Relaxed point defects in SnGe4Te4Se (R3m)

Each is one defect in a periodic cell, named by the atoms that it adds and removes. Nearby atoms may have rearranged, and its site needn't be the most stable one. Unless it was free, the lattice is the bulk crystal's, which may come from another functional.

One interstitial Ge atom (Ge29Se7Sn7Te28, charge +4), relaxed in r2SCAN:
71
Lattice="-8.3863 -7.2628 0 2.0966 -10.8942 0 0 -2.4209 18.4669" pbc="T T T"
Sn -4.136 -14.561 0.101
Sn -6.243 -10.901 0.067
Sn -2.061 -10.927 0.104
Sn -8.344 -7.292 0.064
Sn -4.15 -7.292 0.061
Sn 0.064 -7.283 0.083
Sn -2.035 -3.684 0.065
Se -2.051 -13.423 1.543
Se -6.206 -13.296 1.544
Se -4.153 -9.702 1.496
Se 0.015 -9.714 1.488
Se -6.276 -6.123 1.538
Se -2.043 -6.115 1.491
Se 0.025 -2.456 1.5
Ge -6.224 -15.779 3.529
Ge -4.25 -12.173 3.518
Ge 0.106 -12.074 3.538
Ge -6.257 -8.451 3.502
Ge -2.075 -8.508 3.516
Ge -0.004 -4.841 3.483
Ge -4.115 -4.713 3.499
Te -6.226 -18.143 5.016
Te -4.18 -14.547 4.982
Te -6.308 -10.937 4.979
Te -2.04 -10.919 5.026
Te -4.199 -7.297 4.994
Te -0.015 -7.263 4.977
Te -2.075 -3.597 4.993
Ge -6.337 -13.193 6.923
Ge -0.231 -9.87 7.025
Ge -4.235 -9.385 6.999
Ge -1.866 -6.102 7.084
Ge -4.186 -16.95 7.197
Ge -2.072 -13.342 7.181
Ge 0.02 -2.412 7.155
Te -6.339 -15.709 8.544
Te -4.267 -12.071 8.525
Te -0.025 -12.133 8.642
Te -6.297 -8.453 8.634
Te -2.121 -8.485 8.559
Te -4.112 -4.893 8.643
Te 0.04 -4.833 8.593
Ge -5.149 -13.981 10.117
Ge -6.308 -18.122 10.818
Ge -2.021 -10.928 10.849
Ge -0.158 -7.3 10.842
Ge -6.288 -10.723 10.89
Ge -4.122 -7.461 10.911
Ge -1.868 -3.655 10.927
Ge -3.195 -15.075 10.959
Te -6.5 -13.227 12.245
Te -0.015 -9.699 12.325
Te -4.104 -17.106 12.38
Te -1.865 -13.323 12.418
Te -4.157 -9.775 12.401
Te -2.122 -6.093 12.369
Te 0.054 -2.347 12.4
Ge -6.22 -15.783 14.619
Ge -4.093 -12.174 14.649
Ge -6.164 -8.535 14.619
Ge -2.037 -8.526 14.636
Ge 0.019 -4.874 14.643
Ge -2.037 -15.794 14.665
Ge 0.104 -12.138 14.655
Te -6.231 -18.191 16.059
Te -4.168 -14.579 16.1
Te 0.036 -14.556 16.087
Te -6.25 -10.933 16.052
Te -2.053 -10.944 16.108
Te -4.148 -7.303 16.091
Te 0.024 -7.305 16.053

One interstitial Ge atom (Ge29Se7Sn7Te28, charge +2), loosely relaxed in r2SCAN:
71
Lattice="-8.3863 -7.2628 0 2.0966 -10.8942 0 0 -2.4209 18.4669" pbc="T T T"
Se -4.24 -9.642 1.225
Se -6.423 -5.992 1.198
Se -2.006 -5.967 1.187
Se -6.276 -13.297 1.408
Se -0.112 -9.673 1.384
Se 0.02 -2.39 1.398
Se -2.086 -13.446 1.52
Ge -4.192 -6.647 2.669
Ge 0.018 -4.903 3.411
Ge -4.167 -4.225 3.443
Ge -6.261 -15.732 3.456
Ge -4.204 -12.015 3.494
Ge 0.09 -12.017 3.521
Ge -6.267 -8.532 3.705
Ge -2.067 -8.535 3.65
Te -4.214 -14.431 4.941
Te -2.068 -3.572 4.942
Te -6.272 -18.127 5.025
Te -6.344 -10.965 4.995
Te -2.086 -10.911 5.035
Te 0.014 -7.274 4.965
Te -4.212 -7.42 5.36
Ge -4.153 -9.723 7.243
Ge -4.162 -16.983 7.276
Ge -6.273 -13.342 7.322
Ge -2.07 -13.347 7.278
Ge 0.018 -9.709 7.265
Ge -2.065 -6.085 7.275
Ge 0.022 -2.407 7.288
Te -6.328 -15.765 8.747
Te -4.189 -12.178 8.748
Te -0.014 -12.114 8.716
Te -6.294 -8.497 8.727
Te -2.104 -8.494 8.71
Te -4.195 -4.87 8.721
Te 0.012 -4.845 8.74
Ge -6.275 -18.16 10.891
Ge -4.179 -14.52 10.87
Ge -6.265 -10.906 10.89
Ge -2.07 -10.903 10.902
Ge -4.173 -7.271 10.918
Ge 0.045 -7.261 10.89
Ge -2.072 -3.657 10.922
Te -4.216 -16.95 12.339
Te -6.293 -13.312 12.347
Te -4.202 -9.688 12.345
Te -0.016 -9.689 12.337
Te -2.117 -13.328 12.353
Te -2.096 -6.066 12.378
Te -0.013 -2.436 12.359
Ge -2.106 -15.702 14.437
Ge -6.281 -15.738 14.467
Ge -4.177 -12.128 14.485
Ge 0.086 -12.098 14.45
Ge -6.238 -8.477 14.466
Ge -0.033 -4.872 14.484
Ge -2.086 -8.489 14.552
Te -6.264 -18.145 15.929
Te -4.235 -14.513 15.906
Te -0.037 -14.497 15.874
Te -4.211 -7.241 15.94
Te -2.104 -10.965 16.017
Te -6.322 -10.884 15.951
Te -0.044 -7.268 15.965
Sn -4.248 -9.712 18.063
Sn 1.972 -13.35 18.327
Sn -4.206 -16.886 18.368
Sn -6.315 -13.318 18.369
Sn -2.146 -13.276 18.424
Sn 0.098 -9.702 18.362
Sn -2.033 -5.972 18.368

One interstitial Ge atom (Ge29Se7Sn7Te28, charge +3, atomic moments summing to 0.6 μB), relaxed in r2SCAN:
71
Lattice="-8.3863 -7.2628 0 2.0966 -10.8942 0 0 -2.4209 18.4669" pbc="T T T"
Sn -6.242 -10.898 0.043
Sn -8.337 -7.279 0.045
Sn -4.144 -14.554 0.064
Sn -2.061 -10.921 0.083
Sn -4.151 -7.289 0.059
Sn 0.064 -7.273 0.063
Sn -2.042 -3.662 0.052
Se -2.051 -13.387 1.511
Se -6.222 -13.318 1.509
Se -4.156 -9.709 1.487
Se 0.021 -9.715 1.482
Se -6.266 -6.107 1.511
Se -2.044 -6.099 1.479
Se 0.038 -2.44 1.478
Ge -6.23 -15.776 3.496
Ge -4.211 -12.135 3.539
Ge 0.071 -12.094 3.501
Ge -6.282 -8.484 3.498
Ge -2.058 -8.48 3.495
Ge 0.012 -4.86 3.479
Ge -4.142 -4.77 3.517
Te -6.26 -18.163 4.974
Te -4.184 -14.545 4.974
Te -6.301 -10.937 4.984
Te -2.036 -10.896 4.998
Te -4.203 -7.311 4.99
Te 0.016 -7.272 4.952
Te -2.081 -3.625 4.971
Ge -6.36 -13.227 7.011
Ge -4.257 -9.433 7.029
Ge -4.239 -16.967 7.107
Ge -2.088 -13.335 7.115
Ge -0.222 -9.838 7.07
Ge -1.935 -6.1 7.059
Ge -0.01 -2.408 7.159
Te -4.158 -4.908 8.428
Te -6.319 -15.704 8.581
Te -4.265 -12.117 8.564
Te -0.053 -12.146 8.633
Te -2.142 -8.484 8.573
Te -6.313 -8.448 8.617
Te -0.016 -4.827 8.607
Ge -4.921 -14.119 10.212
Ge -0.137 -7.276 10.819
Ge -6.316 -18.146 10.87
Ge -2.026 -10.899 10.904
Ge -6.293 -10.779 10.866
Ge -4.21 -7.465 10.937
Ge -1.936 -3.585 10.968
Ge -2.893 -15.226 11.059
Te -6.443 -13.277 12.206
Te -0.006 -9.665 12.342
Te -2.153 -6.075 12.332
Te -4.192 -9.783 12.407
Te 0.059 -2.387 12.414
Te -4.2 -17.173 12.473
Te -1.853 -13.173 12.547
Ge -6.205 -15.775 14.634
Ge -4.086 -12.15 14.643
Ge 0.097 -12.111 14.65
Ge -6.185 -8.501 14.644
Ge -2.028 -8.489 14.627
Ge -2.03 -15.772 14.672
Ge 0.033 -4.855 14.654
Te -6.211 -18.152 16.101
Te -4.15 -14.561 16.101
Te 0.042 -14.54 16.085
Te -6.255 -10.936 16.084
Te -2.052 -10.916 16.09
Te -4.139 -7.281 16.096
Te 0.026 -7.291 16.068

One interstitial Ge atom (Ge29Se7Sn7Te28, charge +1, atomic moments summing to 0.6 μB), relaxed in r2SCAN:
71
Lattice="-8.3863 -7.2628 0 2.0966 -10.8942 0 0 -2.4209 18.4669" pbc="T T T"
Se -4.238 -9.713 1.191
Se -6.404 -5.978 1.223
Se -2.012 -5.944 1.191
Se -2.119 -13.381 1.43
Se -6.281 -13.295 1.418
Se -0.109 -9.657 1.408
Se 0.015 -2.382 1.409
Ge -4.181 -6.665 2.705
Ge -4.135 -4.21 3.45
Ge -6.271 -15.742 3.47
Ge -4.196 -12.077 3.506
Ge 0.022 -4.87 3.465
Ge 0.091 -12.063 3.552
Ge -6.227 -8.523 3.715
Ge -2.104 -8.522 3.662
Te -6.265 -18.129 5.022
Te -4.234 -14.481 4.969
Te -6.31 -10.959 5.006
Te -2.089 -10.923 5.035
Te 0.005 -7.275 4.975
Te -1.998 -3.561 5.053
Te -4.205 -7.43 5.415
Ge 0.018 -9.707 7.248
Ge -4.148 -16.982 7.28
Ge -6.258 -13.347 7.298
Ge -2.082 -13.334 7.266
Ge -4.166 -9.715 7.263
Ge -2.065 -6.087 7.275
Ge 0.007 -2.437 7.262
Te -6.328 -15.761 8.731
Te -0.013 -12.116 8.699
Te -6.286 -8.479 8.75
Te -2.103 -8.495 8.711
Te -4.189 -4.852 8.717
Te 0.006 -4.842 8.732
Te -4.194 -12.177 8.765
Ge -6.267 -18.164 10.882
Ge -4.179 -14.517 10.861
Ge -6.266 -10.914 10.869
Ge -2.075 -10.904 10.889
Ge -4.196 -7.279 10.88
Ge 0.035 -7.258 10.884
Ge -2.062 -3.656 10.904
Te -4.219 -16.954 12.335
Te -6.302 -13.314 12.342
Te -2.117 -13.321 12.341
Te -4.209 -9.686 12.33
Te -0.014 -9.679 12.337
Te -2.104 -6.055 12.365
Te -0.014 -2.427 12.351
Ge 0.082 -12.101 14.424
Ge -6.292 -15.748 14.468
Ge -2.098 -15.709 14.451
Ge -4.175 -12.11 14.495
Ge -6.243 -8.47 14.475
Ge -2.092 -8.488 14.509
Ge -0.034 -4.883 14.464
Te -6.286 -18.151 15.922
Te -4.236 -14.505 15.916
Te -0.025 -14.486 15.871
Te -0.056 -7.266 15.938
Te -4.211 -7.236 15.941
Te -6.324 -10.878 15.955
Te -2.102 -10.926 15.988
Sn -4.252 -9.742 18.098
Sn -4.213 -16.874 18.348
Sn -6.33 -13.337 18.358
Sn -2.125 -13.303 18.37
Sn 1.984 -13.331 18.367
Sn 0.079 -9.709 18.381
Sn -2.036 -5.958 18.355

One interstitial Sn atom (Ge28Se7Sn8Te28, charge +4), loosely relaxed in r2SCAN:
71
Lattice="-8.3863 -7.2628 0 2.0966 -10.8942 0 0 -2.4209 18.4669" pbc="T T T"
Sn -6.319 -10.898 0.012
Se -0.049 -9.73 1.379
Se -2.113 -6.067 1.434
Se -0.036 -2.44 1.393
Se -6.338 -13.42 1.472
Se -2.144 -13.275 1.464
Se -4.273 -9.694 1.462
Se -6.265 -6.034 1.456
Ge -6.156 -8.483 3.235
Ge -4.395 -5.027 3.341
Ge -6.28 -15.453 3.363
Ge -3.912 -12.113 3.353
Ge 0.052 -12.047 3.437
Ge -0.035 -4.875 3.419
Ge -2.052 -8.467 3.454
Te -6.244 -10.89 4.793
Te -2.197 -3.658 4.782
Te -6.246 -18.076 4.876
Te -4.213 -14.493 4.878
Te -2.05 -10.89 4.933
Te -4.229 -7.313 4.877
Te -0.034 -7.223 4.954
Ge -7.392 -9.1 6.377
Ge -4.092 -16.783 7.168
Ge -6.32 -13.392 7.173
Ge -4.045 -9.763 7.222
Ge 0.033 -9.679 7.204
Ge -2.324 -13.264 7.301
Ge -2.19 -6.288 7.271
Sn -1.069 -3.028 7.294
Te -6.133 -8.371 8.545
Te -6.284 -15.762 8.657
Te -4.35 -12.099 8.745
Te -0.324 -12.017 8.843
Te -2.115 -8.572 8.771
Te -0.104 -5.171 8.782
Te -4.229 -4.812 8.751
Ge -6.321 -18.195 10.97
Ge -4.22 -14.566 10.962
Ge -6.366 -10.932 10.997
Ge -2.193 -10.941 11.03
Ge -4.209 -7.253 10.978
Ge -0.042 -7.31 11.046
Ge -2.148 -3.669 11.015
Te -4.261 -16.965 12.421
Te -2.171 -13.349 12.435
Te -4.292 -9.696 12.436
Te -0.059 -9.739 12.431
Te -2.176 -6.095 12.45
Te -0.077 -2.441 12.449
Te -6.353 -13.335 12.451
Ge -6.307 -15.773 14.617
Ge -2.126 -15.775 14.629
Ge -4.208 -12.15 14.611
Ge -0.021 -12.134 14.627
Ge -6.319 -8.513 14.625
Ge -2.108 -8.5 14.608
Ge 0.005 -4.854 14.619
Te -2.158 -10.909 16.049
Te -6.351 -18.184 16.076
Te -4.25 -14.57 16.051
Te -0.059 -14.538 16.092
Te -6.33 -10.941 16.073
Te -4.254 -7.294 16.058
Te -0.068 -7.275 16.057
Sn -2.112 -13.309 18.413
Sn 2.054 -13.327 18.439
Sn -0.032 -9.718 18.417
Sn -4.185 -16.929 18.45
Sn -4.185 -9.675 18.455
Sn -2.099 -6.085 18.45

One interstitial Sn atom (Ge28Se7Sn8Te28, charge +2), loosely relaxed in r2SCAN:
71
Lattice="-8.3863 -7.2628 0 2.0966 -10.8942 0 0 -2.4209 18.4669" pbc="T T T"
Se 0.032 -2.362 1.037
Se -2.317 -13.216 1.226
Se -2.104 -6.168 1.187
Se -4.22 -9.661 1.404
Se -6.462 -13.237 1.487
Se 0.02 -9.862 1.512
Se -6.171 -5.967 1.513
Sn -2.168 -3.584 2.784
Ge -4.095 -12.118 3.444
Ge 0.032 -11.687 3.44
Ge -2.11 -8.402 3.419
Ge -6.287 -15.723 3.546
Ge -6.314 -8.571 3.465
Ge -4.558 -5.062 3.479
Ge 0.295 -4.981 3.534
Te -2.081 -10.834 4.933
Te -4.287 -7.336 4.93
Te -6.311 -18.135 5.01
Te -4.231 -14.534 5.01
Te -6.231 -10.925 5.013
Te -0.027 -7.261 5.009
Te -2.082 -3.703 5.629
Ge -4.16 -16.954 7.337
Ge -6.285 -13.327 7.329
Ge -2.022 -13.346 7.252
Ge 0.02 -9.724 7.322
Ge -2.063 -6.028 7.276
Ge 0.025 -2.464 7.287
Ge -4.17 -9.729 7.412
Te -6.296 -15.749 8.74
Te -4.259 -12.127 8.819
Te -0.001 -12.125 8.761
Te -2.097 -8.576 8.834
Te -6.239 -8.459 8.832
Te -0.003 -4.866 8.78
Te -4.212 -4.842 8.769
Ge -6.256 -18.193 10.939
Ge -4.175 -14.516 10.918
Ge -6.227 -10.876 10.884
Ge -2.075 -10.876 10.867
Ge -4.15 -7.285 10.878
Ge 0.03 -7.249 10.939
Ge -2.091 -3.645 10.948
Te -4.202 -16.962 12.385
Te -6.311 -13.3 12.375
Te -2.128 -13.326 12.36
Te -4.191 -9.678 12.365
Te -0.022 -9.704 12.388
Te -2.095 -6.056 12.378
Te -0.008 -2.43 12.393
Ge -6.152 -15.722 14.4
Ge 0.013 -11.992 14.397
Ge -6.315 -8.511 14.432
Ge -2.049 -15.747 14.474
Ge -4.167 -12.118 14.467
Ge -2.107 -8.477 14.484
Ge 0.024 -4.86 14.531
Te -6.319 -18.116 15.817
Te -4.15 -14.531 15.933
Te -2.138 -10.86 15.918
Te -4.277 -7.246 15.949
Te 0.005 -14.477 15.99
Te -6.324 -10.911 15.95
Te -0.016 -7.329 16.004
Sn -2.059 -5.988 17.936
Sn -6.25 -20.503 18.329
Sn -6.206 -13.319 18.315
Sn -4.222 -9.718 18.346
Sn -4.287 -16.947 18.381
Sn -2.134 -13.254 18.35
Sn 0.014 -9.73 18.42

Se in place of one Ge atom (Ge27Se8Sn7Te28, charge +2), loosely relaxed in r2SCAN:
70
Lattice="-8.3863 -7.2628 0 2.0966 -10.8942 0 0 -2.4209 18.4669" pbc="T T T"
Sn -6.282 -10.915 -0.001
Sn 0.014 -7.27 0
Se -6.306 -13.315 1.436
Se -2.087 -13.314 1.409
Se 0.014 -9.699 1.44
Se -2.153 -6.05 1.4
Se -6.289 -6.049 1.395
Se -0.011 -2.461 1.42
Se -4.197 -9.698 1.466
Ge -4.187 -11.988 3.436
Ge -4.142 -4.895 3.443
Ge -0.016 -12.124 3.484
Ge -6.282 -8.473 3.511
Ge -2.087 -8.477 3.497
Ge 0.033 -4.776 3.499
Se -6.224 -15.628 3.951
Te -2.127 -10.88 4.933
Te -4.216 -7.268 4.95
Te -2.134 -3.651 4.923
Te -4.159 -14.429 5.007
Te -6.286 -10.886 4.972
Te -6.339 -18.331 5.094
Te -0.112 -7.154 5.113
Ge -4.193 -16.96 7.195
Ge -6.252 -13.324 7.201
Ge -2.118 -13.346 7.228
Ge -4.171 -9.694 7.177
Ge 0.017 -9.679 7.192
Ge -2.055 -6.073 7.194
Ge 0.015 -2.353 7.151
Te -0.047 -12.129 8.616
Te -6.32 -8.47 8.62
Te -2.109 -8.47 8.633
Te -0.013 -4.843 8.589
Te -6.312 -15.741 8.656
Te -4.204 -12.095 8.671
Te -4.22 -4.866 8.65
Ge -6.261 -18.156 10.885
Ge -4.172 -14.537 10.872
Ge -6.267 -10.912 10.897
Ge -2.075 -10.891 10.887
Ge -4.165 -7.284 10.879
Ge 0.013 -7.26 10.865
Ge -2.06 -3.631 10.881
Te -4.201 -16.954 12.323
Te -6.313 -13.335 12.336
Te -2.103 -13.316 12.307
Te -4.21 -9.705 12.342
Te -0.008 -9.675 12.328
Te -2.127 -6.064 12.322
Te -0.006 -2.421 12.337
Ge -4.151 -12.108 14.537
Ge 0.029 -12.114 14.534
Ge -2.06 -8.477 14.548
Ge 0.034 -4.852 14.534
Ge -2.077 -15.754 14.56
Ge -6.248 -15.747 14.555
Ge -6.267 -8.499 14.56
Te -6.306 -18.17 16.004
Te -4.193 -14.522 15.993
Te -0.013 -14.528 15.986
Te -6.299 -10.92 15.986
Te -2.105 -10.897 15.979
Te -4.21 -7.284 16.009
Te 0.002 -7.269 15.993
Sn -4.216 -9.672 18.438
Sn -2.09 -6.046 18.416
Sn -4.185 -16.926 18.452
Sn -2.065 -13.298 18.457
Sn -8.376 -9.685 18.454

Se in place of one Ge atom (Ge27Se8Sn7Te28, charge +1, atomic moments summing to 0.7 μB), relaxed in r2SCAN:
70
Lattice="-8.3863 -7.2628 0 2.0966 -10.8942 0 0 -2.4209 18.4669" pbc="T T T"
Se -6.312 -13.238 1.337
Se -2.108 -13.311 1.412
Se 0 -9.651 1.411
Se -6.318 -6.024 1.404
Se -2.158 -6.025 1.418
Se -0.022 -2.436 1.421
Se -4.179 -9.66 1.455
Ge -4.155 -12.008 3.449
Ge -4.144 -4.914 3.423
Ge 0.049 -12.168 3.543
Ge -2.089 -8.515 3.469
Ge 0.041 -4.782 3.49
Ge -6.313 -8.496 3.561
Se -6.234 -15.449 3.86
Te -2.105 -10.9 4.945
Te -2.132 -3.703 4.934
Te -4.162 -14.4 5.017
Te -6.28 -10.913 4.991
Te -4.204 -7.29 4.952
Te -0.043 -7.164 5.064
Te -6.333 -18.437 5.182
Ge 0.037 -2.37 7.107
Ge -4.175 -16.993 7.19
Ge -6.278 -13.354 7.249
Ge -4.161 -9.721 7.19
Ge 0.027 -9.72 7.201
Ge -2.107 -13.353 7.251
Ge -2.045 -6.104 7.261
Te -0.03 -12.152 8.629
Te -6.307 -8.493 8.618
Te -6.303 -15.792 8.67
Te -4.204 -12.128 8.684
Te -2.114 -8.528 8.676
Te -4.209 -4.888 8.666
Te -0.014 -4.93 8.682
Ge 0.02 -7.225 10.826
Ge -6.275 -18.163 10.892
Ge -4.171 -14.546 10.88
Ge -6.271 -10.913 10.889
Ge -2.065 -10.896 10.886
Ge -4.165 -7.282 10.88
Ge -2.067 -3.643 10.884
Te -4.211 -16.968 12.332
Te -6.309 -13.338 12.327
Te -2.111 -13.34 12.328
Te -4.209 -9.708 12.339
Te -0.013 -9.687 12.32
Te -2.118 -6.071 12.329
Te -0.015 -2.44 12.347
Ge -6.266 -15.729 14.54
Ge -2.071 -15.727 14.532
Ge -4.166 -12.095 14.534
Ge 0.016 -12.082 14.519
Ge -6.261 -8.468 14.538
Ge -2.069 -8.464 14.54
Ge 0.024 -4.82 14.525
Te -6.316 -18.158 15.995
Te -4.209 -14.518 15.979
Te -0.018 -14.508 15.973
Te -6.307 -10.883 15.969
Te -2.117 -10.887 15.982
Te -4.207 -7.263 15.992
Te -0.009 -7.248 15.985
Sn -4.187 -16.91 18.429
Sn -6.284 -13.276 18.423
Sn 0 -9.655 18.423
Sn -2.102 -6.02 18.434
Sn -2.075 -13.275 18.452
Sn 2.092 -13.292 18.457
Sn -4.229 -9.641 18.451

Se in place of one Sn atom (Ge28Se8Sn6Te28, charge +1, atomic moments summing to 0.7 μB), relaxed in r2SCAN:
70
Lattice="-8.3863 -7.2628 0 2.0966 -10.8942 0 0 -2.4209 18.4669" pbc="T T T"
Sn -6.379 -10.883 0.012
Sn -2.064 -3.668 0.006
Se -6.285 -17.734 0.41
Se -4.219 -9.711 1.344
Se -2.131 -6.136 1.326
Se -6.294 -13.317 1.413
Se -2.14 -13.326 1.364
Se -6.427 -5.92 1.422
Se 0.029 -9.575 1.564
Se -0.063 -2.748 1.642
Ge 0.03 -4.754 3.374
Ge -4.164 -12.135 3.517
Ge 0.033 -12.142 3.524
Ge -6.282 -8.519 3.5
Ge -6.296 -15.763 3.608
Ge -1.999 -8.545 3.576
Ge -4.216 -4.883 3.557
Te -6.306 -10.899 4.935
Te -2.131 -3.677 4.944
Te -6.294 -18.219 5.004
Te -4.198 -14.536 5.021
Te -2.104 -10.956 5.008
Te -0.023 -7.363 5.048
Te -4.2 -7.323 4.964
Ge -4.161 -16.965 7.214
Ge -6.261 -13.335 7.225
Ge -2.056 -13.326 7.219
Ge -4.16 -9.702 7.21
Ge 0.023 -9.634 7.154
Ge -2.054 -6.073 7.214
Ge 0.016 -2.435 7.23
Te -6.298 -15.75 8.66
Te -4.202 -12.126 8.676
Te -0.005 -12.118 8.66
Te -6.303 -8.489 8.667
Te -2.111 -8.495 8.662
Te -4.199 -4.869 8.665
Te -0.008 -4.865 8.681
Ge -6.261 -18.155 10.865
Ge -4.157 -14.521 10.871
Ge -6.257 -10.904 10.87
Ge -2.063 -10.888 10.871
Ge -4.165 -7.259 10.866
Ge 0.029 -7.248 10.871
Ge -2.082 -3.606 10.85
Te -4.2 -16.947 12.318
Te -6.295 -13.311 12.318
Te -2.111 -13.309 12.329
Te -4.203 -9.691 12.327
Te -0.007 -9.674 12.328
Te -2.111 -6.042 12.322
Te -0.021 -2.425 12.331
Ge -6.27 -15.749 14.519
Ge -2.043 -15.678 14.532
Ge 0.043 -12.121 14.493
Ge -6.261 -8.45 14.502
Ge -2.092 -8.449 14.511
Ge 0.008 -4.84 14.515
Ge -4.236 -12.042 14.563
Te -6.304 -18.133 15.921
Te -4.2 -14.484 16.009
Te 0.027 -14.497 15.99
Te -2.146 -10.865 15.986
Te -6.365 -10.846 15.995
Te -0.029 -7.272 15.972
Te -4.216 -7.237 15.96
Sn -4.195 -9.737 18.342
Sn -4.21 -16.846 18.366
Sn -2.093 -13.336 18.422
Sn 0.025 -9.661 18.423

Te in place of one Ge atom (Ge27Se7Sn7Te29, charge +2), relaxed in r2SCAN:
70
Lattice="-8.3863 -7.2628 0 2.0966 -10.8942 0 0 -2.4209 18.4669" pbc="T T T"
Se -6.314 -13.333 1.419
Se -2.097 -13.319 1.403
Se -4.208 -9.692 1.431
Se 0.008 -9.678 1.426
Se -6.279 -6.058 1.377
Se -2.131 -6.053 1.392
Se -0.011 -2.445 1.416
Ge -0.028 -12.14 3.476
Ge -4.158 -12.025 3.456
Ge -6.238 -8.508 3.484
Ge -2.114 -8.483 3.498
Ge -4.108 -4.893 3.459
Ge 0.029 -4.774 3.488
Te -6.25 -15.707 3.644
Te -2.115 -3.635 4.949
Te -4.077 -14.441 5.026
Te -6.285 -10.892 4.966
Te -2.118 -10.886 4.955
Te -4.213 -7.272 4.966
Te -6.318 -18.322 5.064
Te -0.159 -7.163 5.095
Ge -4.188 -16.954 7.221
Ge -6.254 -13.322 7.22
Ge -2.107 -13.328 7.245
Ge -4.172 -9.69 7.194
Ge 0.02 -9.681 7.209
Ge -2.084 -6.057 7.222
Ge 0.025 -2.399 7.21
Te -0.031 -12.119 8.639
Te -2.107 -8.469 8.644
Te -0.011 -4.84 8.626
Te -6.313 -15.736 8.673
Te -4.205 -12.095 8.676
Te -6.308 -8.471 8.655
Te -4.228 -4.85 8.676
Ge -6.264 -18.153 10.892
Ge -4.176 -14.529 10.887
Ge -6.27 -10.906 10.9
Ge -2.082 -10.89 10.898
Ge -4.166 -7.277 10.893
Ge 0.015 -7.271 10.889
Ge -2.071 -3.628 10.895
Te -4.203 -16.951 12.328
Te -6.315 -13.327 12.347
Te -2.11 -13.312 12.33
Te -4.213 -9.696 12.342
Te -0.017 -9.676 12.344
Te -2.12 -6.052 12.337
Te -0.01 -2.418 12.344
Ge -2.074 -15.745 14.55
Ge -4.167 -12.108 14.54
Ge 0.019 -12.116 14.533
Ge -2.063 -8.472 14.541
Ge 0.024 -4.845 14.53
Ge -6.255 -15.739 14.558
Ge -6.269 -8.488 14.564
Te -6.311 -18.165 15.998
Te -4.194 -14.513 15.999
Te -0.021 -14.522 15.983
Te -6.308 -10.916 15.995
Te -2.115 -10.889 15.982
Te -4.21 -7.269 16.003
Te -0.006 -7.258 15.987
Sn -4.182 -16.932 18.423
Sn -8.379 -9.688 18.438
Sn -4.176 -9.681 18.42
Sn -0.001 -9.685 18.432
Sn -2.089 -6.047 18.415
Sn -6.295 -13.312 18.463
Sn -2.087 -13.321 18.457

Te in place of one Ge atom (Ge27Se7Sn7Te29, charge +1, atomic moments summing to 0.6 μB), relaxed in r2SCAN:
70
Lattice="-8.3863 -7.2628 0 2.0966 -10.8942 0 0 -2.4209 18.4669" pbc="T T T"
Se -6.307 -13.208 1.291
Se -2.108 -13.309 1.407
Se -4.189 -9.668 1.434
Se 0.007 -9.636 1.41
Se -6.31 -6.024 1.397
Se -2.134 -6.039 1.402
Se -0.023 -2.429 1.42
Ge -4.123 -4.906 3.446
Ge -4.141 -12.029 3.458
Ge -2.117 -8.508 3.484
Ge 0.028 -4.791 3.491
Te -6.247 -15.6 3.604
Ge 0.04 -12.171 3.551
Ge -6.298 -8.516 3.556
Te -4.092 -14.435 5.012
Te -6.283 -10.926 4.983
Te -2.109 -10.899 4.964
Te -4.211 -7.288 4.969
Te -2.119 -3.688 4.96
Te -0.122 -7.182 5.063
Te -6.32 -18.469 5.211
Ge -4.174 -16.985 7.214
Ge -6.285 -13.354 7.248
Ge -4.169 -9.717 7.2
Ge 0.022 -9.719 7.213
Ge 0.039 -2.409 7.171
Ge -2.1 -13.338 7.258
Ge -2.065 -6.097 7.271
Te -0.024 -12.148 8.647
Te -6.303 -8.491 8.647
Te -6.305 -15.783 8.679
Te -4.216 -12.127 8.684
Te -2.121 -8.524 8.68
Te -4.215 -4.871 8.684
Te -0.018 -4.935 8.704
Ge -6.274 -18.159 10.894
Ge -4.171 -14.535 10.886
Ge -6.274 -10.903 10.892
Ge -2.065 -10.893 10.891
Ge -4.167 -7.276 10.886
Ge 0.019 -7.229 10.852
Ge -2.071 -3.64 10.891
Te -4.212 -16.961 12.331
Te -6.31 -13.323 12.336
Te -2.113 -13.332 12.337
Te -4.211 -9.7 12.337
Te -0.015 -9.688 12.333
Te -2.118 -6.062 12.339
Te -0.017 -2.433 12.35
Ge -6.261 -15.723 14.545
Ge -2.066 -15.723 14.528
Ge -4.173 -12.091 14.534
Ge 0.013 -12.081 14.522
Ge -6.26 -8.455 14.526
Ge -2.063 -8.458 14.538
Ge 0.024 -4.815 14.522
Te -6.315 -18.152 15.988
Te -4.202 -14.506 15.991
Te -0.019 -14.507 15.975
Te -6.31 -10.866 15.964
Te -2.125 -10.879 15.987
Te -4.205 -7.254 15.984
Te -0.005 -7.241 15.984
Sn -4.179 -16.9 18.402
Sn -6.289 -13.244 18.391
Sn -4.194 -9.656 18.445
Sn 0.002 -9.642 18.397
Sn -2.097 -6.023 18.431
Sn -2.083 -13.285 18.462
Sn 2.092 -13.297 18.454
